Relaxed structures: amorphous Hf66Zr19Lu15 oxide

A learned potential made each cell by melting and quenching, and DFT then relaxed it at 0 K.

A cell of the glass, with its volume free (Hf23Lu6O67Zr6), relaxed in r2SCAN+rVV10:
102
Lattice="10.8531 0 0 0 10.8531 0 0 0 10.8531" pbc="T T T"
O 7.665 0.447 0.518
O 2.146 1.839 0.452
Hf 6.849 6.356 0.522
O 3.586 7.135 0.498
O 5.618 4.795 0.555
Hf 3.972 0.344 0.722
O 10.677 4.736 0.764
O 7.322 8.493 0.81
O 0.246 9.375 0.789
O 5.222 1.897 0.915
O 8.036 3.051 0.899
Hf 1.621 3.846 0.858
Hf 9.484 8.09 1.007
Zr 1.77 7.767 1.126
Hf 0.838 0.393 1.256
O 10.217 1.744 1.548
O 8.601 6.258 1.719
Hf 4.046 5.488 1.754
O 1.911 5.777 1.879
O 4.863 9.925 2.024
Zr 6.905 1.868 2.116
Lu 9.536 4.062 2.334
O 3.3 3.623 2.398
O 5.717 6.673 2.372
O 2.681 0.563 2.486
O 0.029 7.468 2.529
O 8.835 8.748 2.831
Hf 6.775 9.363 2.77
O 0.873 3.494 2.925
O 2.216 8.666 2.909
O 0.148 10.534 3.023
O 7.668 0.225 3.065
O 8.308 2.786 3.539
O 3.594 6.032 3.72
Hf 2.422 2.358 3.827
Zr 8.766 6.788 3.775
Zr 3.471 9.937 3.833
O 5.817 2.143 3.913
Hf 1.592 5.322 3.906
Lu 9.593 1.072 3.957
Zr 0.272 8.865 4.045
O 10.247 5.341 4.077
O 7.371 5.449 4.175
O 6.942 8.073 4.376
O 5.401 10.016 4.354
Hf 5.48 6.452 4.468
O 0.798 1.573 4.799
O 3.412 0.908 4.979
Lu 7.12 3.571 5.231
O 2.54 3.903 5.161
O 5.266 4.717 5.347
O 1.333 6.834 5.293
O 9.715 7.812 5.256
O 4.288 8.063 5.352
O 1.882 9.518 5.4
O 10.055 10.386 5.415
Hf 5.396 0.995 5.502
O 7.145 10.748 5.758
O 8.829 1.904 6.133
Hf 6.137 8.943 6.181
Hf 0.876 0.257 6.379
O 6.312 6.966 6.622
Hf 2.7 7.715 6.583
O 5.498 2.548 6.676
Hf 4.011 4.104 6.786
Hf 10.532 6.79 6.779
O 8.067 4.456 6.991
O 4.8 10.356 6.981
Zr 8.604 10.835 7.122
Hf 9.76 3.259 7.329
O 3.222 5.923 7.259
O 0.014 4.926 7.406
O 0.503 1.951 7.494
O 0.943 7.946 7.799
O 10.405 10.18 7.788
O 7.299 9.336 7.89
O 9.039 6.867 8.012
Hf 7.215 5.952 8.139
O 2 10.736 8.139
O 3.146 3.084 8.241
O 5.364 4.738 8.435
O 3.564 8.251 8.361
Hf 3.891 10.181 8.727
O 8.165 0.699 8.959
Hf 1.784 1.901 9.14
O 9.269 3.199 9.197
Lu 4.082 6.388 9.339
Hf 0.384 9.39 9.433
O 3.81 1.188 9.614
O 6.099 7.1 9.605
Lu 10.253 5.293 9.672
O 0.949 3.57 9.779
Hf 7.311 9.827 9.942
Lu 4.768 3.235 9.969
O 8.126 5.578 10.033
O 9.254 9.056 10.02
O 0.083 0.618 10.115
O 5.308 10.089 10.172
O 0.354 7.267 10.465
Hf 9.077 1.724 10.578
O 3.244 4.608 10.694
O 2.443 9.864 10.708

A cell of the glass, with its volume free (Hf23Lu4O66Zr7), relaxed in r2SCAN+rVV10:
100
Lattice="10.5891 0 0 0 10.5891 0 0 0 10.5891" pbc="T T T"
O 9.909 7.382 0.03
O 5.204 0.945 0.092
O 2.313 2.814 0.146
Hf 3.696 4.507 0.085
O 2.21 0.273 0.192
O 8.077 4.042 0.385
O 1.706 5.431 0.39
O 10.267 2.06 0.541
Lu 8.203 6.152 0.459
Zr 3.842 8.24 0.531
Hf 8.605 0.163 0.714
O 10.197 4.716 1.109
Hf 0.456 8.481 1.354
O 7.516 1.826 1.541
O 4.94 3.116 1.48
Hf 1.431 1.521 1.585
O 5.013 7.167 1.944
O 6.967 10.067 1.925
Hf 9.067 3.28 2.019
Hf 5.451 0.891 2.076
O 4.54 9.598 2.136
O 9.461 9.565 2.133
O 3.38 4.989 2.207
O 2.442 7.783 2.219
Zr 1.172 5.417 2.434
O 7.86 6.943 2.493
O 1.11 10.285 2.451
O 3.305 1.291 2.6
O 10.516 7.069 2.732
O 1.598 3.323 2.764
Zr 6.404 8.339 2.909
O 10.149 1.774 3.091
Hf 3.815 3.201 3.319
O 7.75 3.817 3.389
Lu 2.877 9.742 3.527
Hf 3.881 6.521 3.554
O 10.14 4.641 3.689
O 5.535 2 3.79
Hf 10.116 10.325 3.943
Hf 9.094 6.545 4.188
O 5.808 6.814 4.268
O 1.965 6.057 4.378
O 8.332 0.562 4.517
Hf 0.501 2.974 4.625
Hf 7.375 2.399 4.687
O 4.282 4.805 4.707
O 8.749 8.562 4.712
O 0.931 9.099 4.692
O 5.999 9.366 4.761
O 3.463 8.058 4.903
O 2.533 2.751 4.963
O 3.767 0.137 5.242
O 0.592 1.041 5.371
O 6.202 3.529 5.79
Hf 5.966 5.553 5.802
O 8.009 5.638 5.797
O 10.328 6.527 5.891
Hf 1.493 7.583 5.856
Hf 7.624 9.832 5.915
O 9.042 2.964 5.961
O 0.758 4.122 6.281
Zr 2.41 1.041 6.364
Zr 4.549 9.116 6.387
O 7.012 1.241 6.574
Lu 2.862 4.524 6.602
O 5.216 7.141 6.916
Hf 9.631 4.761 6.973
O 2.495 9.396 7.039
O 3.413 2.58 7.262
O 2.458 6.548 7.289
Hf 5.476 2.659 7.444
O 6.375 9.247 7.381
O 5.022 4.8 7.538
O 8.963 10.153 7.552
Hf 8.577 1.686 7.873
O 4.791 0.732 7.964
O 0.502 8.11 8.113
O 1.744 0.986 8.341
O 9.974 3.009 8.423
O 7.179 3.176 8.429
O 10.394 5.44 8.778
O 2.219 4.443 8.852
Zr 5.672 6.476 8.879
O 7.792 6.82 8.905
Hf 9.191 8.429 8.959
Hf 1.629 9.675 9.001
Hf 1.585 6.453 9.109
Lu 6.033 10.017 9.33
O 4.651 3.053 9.435
O 3.743 9.591 9.416
Hf 3.471 1.351 9.5
O 7.716 1.117 9.632
O 3.713 6.449 9.829
Hf 0.494 3.764 9.958
O 10.377 9.858 10.138
O 5.657 8.054 10.155
O 7.894 9.249 10.207
O 5.825 5.066 10.358
O 1.85 8.126 10.38
Zr 6.515 2.941 10.492

A cell of the glass, with its volume free (Hf22Lu6O65Zr6), relaxed in r2SCAN+rVV10:
99
Lattice="10.8084 0 0 0 10.8084 0 0 0 10.8084" pbc="T T T"
O 5.284 4.046 0.058
O 10.79 5.538 0.239
O 3.571 1.992 0.306
O 7.146 2.308 0.314
O 8.788 4.013 0.346
O 10.769 9.415 0.369
O 10.77 2.345 0.508
Lu 2.068 9.256 0.498
O 2.146 4.113 0.602
O 8.981 0.414 0.795
O 4.672 6.94 0.936
Hf 6.697 7.178 0.922
O 7.233 9.257 1.071
Hf 1.843 2.084 1.285
Hf 5.371 2.382 1.275
Hf 1.725 5.987 1.336
O 5.74 0.411 1.484
O 8.873 7.454 1.465
Hf 8.7 2.287 1.697
Zr 9.351 5.499 1.778
Hf 9.298 9.365 1.757
O 1.941 0.215 2.038
O 2.133 7.998 2.234
O 7.275 5.573 2.307
O 0.254 6.064 2.744
O 7.022 2.426 2.831
O 9.591 3.783 2.893
O 2.949 5.417 3.011
O 6.288 7.797 2.984
Zr 6.182 9.921 2.968
O 4.384 2.797 3.053
O 4.199 9.456 3.126
O 1.579 2.907 3.155
Lu 4.058 7.294 3.191
O 10.805 9.343 3.324
O 9.738 1.342 3.362
O 8.257 9.918 3.486
Zr 2.253 9.787 3.581
Hf 3.077 3.863 4.249
Hf 6.928 6.252 4.254
Hf 10.686 2.862 4.371
Lu 0.31 7.329 4.448
Hf 5.914 2.454 4.491
O 6.031 0.317 4.578
O 8.884 6.38 4.71
Hf 9.75 10.561 4.735
O 6.055 4.455 4.832
O 2.365 8.096 4.842
O 5.122 6.853 5.043
O 2.902 10.797 5.145
O 0.401 1.105 5.4
O 4.13 2.483 5.68
O 1.545 3.376 5.657
O 9.349 3.51 5.861
O 3.322 5.163 5.886
O 10.465 8.974 5.851
O 0.242 5.789 6.026
O 7.126 8.676 6.08
O 8.678 0.431 6.329
Hf 2.288 1.461 6.319
O 6.789 2.04 6.286
Hf 6.726 10.474 6.496
Hf 9.124 5.509 6.619
Lu 3.289 9.056 6.678
Zr 5.077 5.734 6.797
O 7.142 5.961 6.762
O 4.743 0.032 7.198
Hf 1.852 5.476 7.193
Hf 8.762 2.236 7.343
O 1.701 7.47 7.417
O 1.947 10.734 7.559
Hf 5.343 2.135 7.71
O 4.981 7.601 7.658
Zr 10.797 8.547 7.724
O 9.361 7.171 7.861
Lu 7.217 7.833 8.139
O 3.224 2.196 8.17
O 5.425 4.084 8.186
O 9.06 4.33 8.402
O 3.538 5.745 8.535
O 7.068 10.069 8.509
O 7.284 2.4 8.61
O 1.272 4.273 8.678
O 9.979 10.013 8.676
O 10.151 1.984 8.79
O 3.014 9.047 8.888
Hf 3.318 0.293 9.186
O 5.241 1.111 9.478
Lu 3.437 3.854 9.691
Zr 4.068 7.487 9.668
Hf 10.493 3.894 9.847
Hf 7.062 4.019 9.882
O 6.029 8.245 9.967
Hf 10.422 0.42 10.137
O 7.222 6.037 10.075
O 1.624 0.539 10.291
Hf 6.14 10.278 10.395
O 2.238 7.173 10.584
O 4.173 9.872 10.726

A cell of the glass, with its volume free (Hf22Lu6O65Zr6), relaxed in r2SCAN+rVV10:
99
Lattice="10.8616 0 0 0 10.8616 0 0 0 10.8616" pbc="T T T"
O 3.215 8.707 0.034
O 3.336 5.972 0.11
O 0.475 8.123 0.231
Hf 6.637 0.252 0.417
O 9.443 1.934 0.547
O 0.178 5.34 0.47
O 9.142 7.212 0.487
O 8.338 4.466 0.672
Hf 7.324 6.387 0.817
O 0.892 2.702 1.017
O 10.697 10.634 0.952
O 3.333 3.491 1.138
Hf 1.754 9.633 1.09
O 5.898 4.94 1.234
Hf 4.978 8.583 1.426
O 8.194 10.12 1.39
O 6.959 1.995 1.478
Hf 9.998 3.753 1.501
Hf 0.047 6.846 2.037
Lu 3.954 5.275 2.1
O 2.263 0.442 2.206
O 6.904 7.839 2.182
O 5.593 10.391 2.201
Hf 9.252 0.714 2.314
Hf 2.446 2.381 2.475
O 3.32 9.136 2.465
O 1.891 6.231 2.696
O 4.436 1.841 2.782
O 1.032 8.604 2.841
O 4.569 7.126 2.938
O 9.838 5.243 2.952
O 9.374 2.651 3.218
O 9.577 7.96 3.207
Hf 6.315 1.788 3.41
Zr 3.905 10.816 3.546
O 10.55 0.061 3.672
O 1.201 3.171 3.852
Hf 2.803 7.687 3.894
O 7.847 0.487 3.96
O 6.778 3.583 3.999
O 3.839 4.276 4.002
Hf 7.717 7.936 4.03
O 7.549 6.07 4.381
Hf 8.628 4.279 4.505
Hf 10.783 9.066 4.515
O 2.733 1.331 4.717
O 5.405 0.641 4.886
Lu 10.845 1.774 4.998
O 3.361 9.478 5.022
O 6.245 8.766 5.134
Lu 5.561 5.085 5.313
O 1.215 7.669 5.33
Zr 2.68 3.459 5.43
O 3.768 6.811 5.554
O 9.077 8.699 5.635
O 9.898 3.498 5.899
Hf 6.874 10.641 5.986
O 7.462 4.366 6.246
O 0.455 10.29 6.176
O 1.567 4.896 6.366
Lu 2.51 0.051 6.481
O 4.375 3.714 6.541
O 1.328 2.246 6.63
Hf 4.956 8.115 6.736
O 8.664 0.065 7.059
O 6.648 1.516 7.084
O 6.238 6.552 7.141
Zr 2.047 6.772 7.112
Zr 9.964 9.386 7.549
O 5.824 9.741 7.467
O 3.149 9.055 7.643
Zr 0.297 3.727 7.716
Hf 7.72 5.259 7.951
O 0.578 7.847 8.03
Lu 5.007 2.422 8.108
O 3.839 6.762 8.141
O 3.626 0.848 8.16
O 9.671 5.345 8.312
Hf 8.064 1.404 8.524
O 9.93 2.19 8.636
O 7.529 3.434 8.819
O 1.305 5.502 8.806
O 9.152 8.127 8.987
O 1.376 2.805 9.235
O 10.495 10.444 9.205
Hf 3.592 10.053 9.362
O 4.861 4.014 9.603
Hf 10.635 6.709 9.571
Hf 4.784 6.045 9.699
O 6.897 5.623 9.773
O 8.007 10.658 9.817
O 6.257 1.677 9.868
Hf 0.277 1.346 10.198
O 2.017 0.098 10.306
O 5.236 10.027 10.493
Lu 2.007 4.307 10.585
Hf 6.641 3.553 10.744
Zr 9.409 9.347 10.739
O 5.778 7.46 10.8
